Relaxed structures from a DFT study of O on N's site in a stack of amorphous SiO2 between TiN(001) electrodes with 1.7 more O per nm²

They can include metastable forms and reference structures, such as a clean host or a free molecule. Learned potentials proposed many of the starting structures, and made any amorphous part.

A periodic cell (N64O93Si44Ti65), relaxed in r2SCAN:
266
Lattice="10.79 0 0 0 10.79 0 -0.142 -1.2255 29.3194" pbc="T T T"
N 4.9 5.158 0.043
N 2.39 6.876 0.036
N 4 9.323 0.047
N 1.544 0.204 0.116
Ti 3.624 0.556 0.098
N 5.739 1.023 0.121
Ti 7.823 1.376 0.133
N 9.922 1.853 0.108
N 3.229 2.686 0.051
Ti 9.577 3.95 0.097
N 0.77 4.34 0.067
Ti 4.427 7.305 0.058
N 6.579 7.693 0.116
N 10.681 8.509 0.14
N 8.243 10.171 0.059
Ti 1.192 2.273 0.204
Ti 2.814 4.754 0.165
N 9.027 6.021 0.156
Ti 8.639 8.113 0.219
Ti 10.283 10.596 0.226
N 5.335 3.111 2.124
N 2.828 4.772 2.147
Ti 4.934 5.173 2.138
N 6.975 5.589 2.131
N 4.472 7.247 2.143
Ti 1.596 0.144 2.209
N 3.661 0.611 2.152
Ti 5.727 1.034 2.165
N 7.8 1.46 2.16
Ti 9.869 1.891 2.212
N 1.179 2.276 2.173
Ti 3.303 2.684 2.16
N 9.453 3.935 2.16
Ti 0.719 4.388 2.2
Ti 9.036 5.978 2.201
N 0.331 6.426 2.163
Ti 2.408 6.895 2.173
Ti 6.522 7.646 2.194
N 8.631 8.086 2.198
Ti 10.756 8.474 2.224
N 1.988 8.915 2.158
Ti 4.039 9.328 2.157
N 6.134 9.745 2.151
Ti 8.194 10.178 2.203
N 10.287 10.577 2.201
Ti 7.377 3.528 2.3
Ti 3.67 0.618 4.236
N 1.586 0.193 4.297
N 5.72 1.026 4.281
Ti 7.792 1.412 4.309
N 9.882 1.862 4.326
Ti 1.183 2.278 4.317
N 3.241 2.689 4.269
Ti 5.283 3.113 4.318
N 7.391 3.53 4.304
Ti 9.486 3.949 4.283
N 0.749 4.36 4.3
Ti 2.825 4.77 4.267
N 4.896 5.185 4.271
Ti 6.952 5.616 4.272
N 9.045 6.011 4.314
Ti 0.337 6.429 4.308
N 2.399 6.851 4.288
Ti 4.473 7.252 4.286
N 6.546 7.674 4.297
Ti 8.628 8.089 4.321
N 10.717 8.485 4.304
N 4.062 9.334 4.289
Ti 6.149 9.734 4.303
N 8.211 10.151 4.303
Ti 10.282 10.558 4.304
Ti 1.989 8.915 4.362
N 10.291 -0.222 6.421
Ti 1.616 0.191 6.404
N 3.662 0.629 6.44
Ti 5.717 1.024 6.398
N 7.801 1.449 6.44
Ti 9.871 1.873 6.362
N 1.154 2.274 6.382
Ti 3.211 2.672 6.358
N 5.314 3.117 6.412
Ti 7.424 3.554 6.361
Ti 0.698 4.36 6.408
N 2.815 4.771 6.409
Ti 4.925 5.204 6.408
Ti 9.021 5.958 6.426
Ti 2.414 6.856 6.397
N 4.472 7.264 6.429
Ti 6.533 7.649 6.389
N 8.63 8.07 6.417
Ti 10.72 8.479 6.402
N 2 8.915 6.445
Ti 4.072 9.361 6.411
N 6.142 9.739 6.424
Ti 8.198 10.154 6.396
N 9.456 3.915 6.5
N 6.969 5.593 6.467
N 0.327 6.419 6.462
Ti 10.281 -0.352 8.439
Ti 7.756 1.33 8.427
Ti 1.271 2.259 8.396
N 3.233 2.729 8.402
Ti 5.22 3.122 8.379
Ti 2.824 4.766 8.431
Ti 8.632 8.078 8.41
N 1.593 0.19 8.494
N 5.753 1.066 8.536
O 7.375 3.512 8.484
N 0.707 4.309 8.479
N 2.438 6.85 8.508
Ti 4.444 7.264 8.469
N 6.541 7.654 8.482
Ti 2.012 8.946 8.466
N 4.058 9.391 8.506
N 8.23 10.155 8.496
N 4.89 5.188 8.553
N 9.03 6.019 8.552
N 10.706 8.479 8.551
Ti 6.143 9.746 8.572
Ti 3.706 0.686 8.718
Ti 0.372 6.457 8.653
Ti 9.519 4.111 8.803
Ti 6.883 5.734 8.769
N 9.809 1.774 9.027
O 6.336 9.608 10.443
O 1.147 2.083 10.53
O 0.63 6.09 10.483
O 3.643 1.425 10.586
Si 10.42 1.456 10.599
O 6.838 5.823 10.645
O 10.494 -0.217 10.687
O 9.339 4.136 10.71
O 2.644 4.094 10.869
O 4.159 8.028 10.912
O 1.761 8.781 10.941
Si 2.607 2.448 11.243
Si 1.527 5.21 11.468
Si 5.438 8.927 11.531
Si 0.665 9.717 11.717
O 8.538 7.541 11.804
Si 2.83 7.859 11.846
O 9.848 2.015 12
Si 7.16 6.647 11.97
Si 9.876 3.663 12.152
O 2.46 6.335 12.184
O 0.572 4.301 12.406
O 6.094 7.763 12.423
O 4.913 10.079 12.538
O 1.41 0.042 12.559
O 10.683 8.729 12.688
O 2.514 2.29 12.871
Si 9.362 7.952 13.14
O 7.287 5.734 13.305
O 3.016 8.548 13.304
O 9.099 3.964 13.542
Si 2.032 0.983 13.71
Si 4.069 9.674 13.849
O 9.733 6.547 13.868
Si 8.614 5.378 14.148
O 8.566 8.93 14.168
O 3.277 0.189 14.383
O 0.9 1.232 14.833
O 5.044 9.047 14.956
O 8.339 5.416 15.741
Si 8.735 9.246 15.761
O 9.998 -0.521 15.986
Si 0.427 0.555 16.244
O 7.241 9.699 16.319
Si 5.667 9.187 16.437
O 9.212 7.865 16.451
O 1.839 0.077 16.924
Si 9.126 6.308 16.854
O 10.558 5.593 17.087
O 4.548 -0.674 17.212
O 10.543 1.666 17.189
O 5.696 7.728 17.168
Si 3.033 -0.54 17.848
O 2.401 8.774 18.129
O 8.416 6.313 18.299
O 1.9 6.091 18.368
Si 0.535 5.216 18.473
Si 10.554 2.202 18.708
O 0.589 3.606 18.654
Si 5.605 7.328 18.741
O 6.072 5.781 18.967
Si 2.537 7.437 19.017
O 3.301 0.366 19.182
O 9.006 2.285 19.228
O 4.1 7.253 19.291
O 6.32 8.595 19.509
O 0.553 1.145 19.646
O 6.916 0.531 19.736
O 10.466 5.707 19.769
Si 8.95 6.258 19.828
O 6.656 3.181 19.956
Si 7.697 1.923 20.139
Si 6.476 4.789 20.196
O 8.975 7.723 20.446
O 1.842 7.714 20.459
Si 6.383 9.931 20.459
O 7.945 5.304 20.67
Si 3.491 0.276 20.802
O 10.16 -0.837 20.923
O 4.865 -0.6 21.039
Si 0.52 0.3 21.029
O 2.474 5.175 20.953
O 2.024 -0.272 21.315
O 5.305 5.029 21.282
Si 9.03 8.937 21.489
Si 2.014 6.625 21.636
O 7.537 9.586 21.567
O 3.696 1.652 21.662
O 8.2 1.705 21.678
Si 3.835 5.175 21.904
O 0.026 1.295 22.205
O 0.708 6.646 22.532
O 3.434 6.666 22.501
Si 9.361 1.658 22.817
O 9.513 8.391 22.936
O 3.652 4 22.962
Si 3.692 2.401 23.111
O 9.138 5.823 23.184
O 9.511 3.159 23.39
Si 10.212 7.011 23.429
O 7.098 4.084 23.718
O 5.147 2.151 23.837
O 2.332 2.072 23.948
Si 8.676 4.45 23.896
O 9.041 0.559 23.995
Si 6.125 3.151 24.655
O -0.03 7.192 24.941
O 3.878 0.124 25.117
O 1.783 9.2 25.06
Si 1.442 2.173 25.299
O 9.067 4.712 25.435
Si 9.701 0.21 25.464
O 0.316 1.026 25.454
O 0.677 3.569 25.532
O 5.14 4.147 25.48
O 4.145 8.232 25.533
O 6.292 6.586 25.587
O 7.137 2.409 25.676
Si 3.224 9.526 25.689
Si 0.56 8.416 25.833
O 10.107 9.484 25.884
Si 10.217 4.149 26.406
Si 5.798 5.256 26.436
Si 5.294 7.568 26.434
O 2.495 1.958 26.529
O 8.623 0.612 26.624
Si 3.743 0.917 26.576
Si 7.964 2.076 27.027
O 3.239 -0.568 27.244
O 9.398 2.944 27.22
O 4.642 6.192 27.238
O 1.222 7.962 27.23
O 4.994 1.578 27.263
O 6.884 4.615 27.387
O -0.01 5.215 27.427
O 5.994 8.597 27.397
N 7.379 2.112 28.662
Ti 1.719 7.715 29.063
Ti 5.105 1.84 29.181
Ti 6.833 4.488 29.287
Ti 0.188 5.233 29.287
Ti 6.059 8.527 29.3
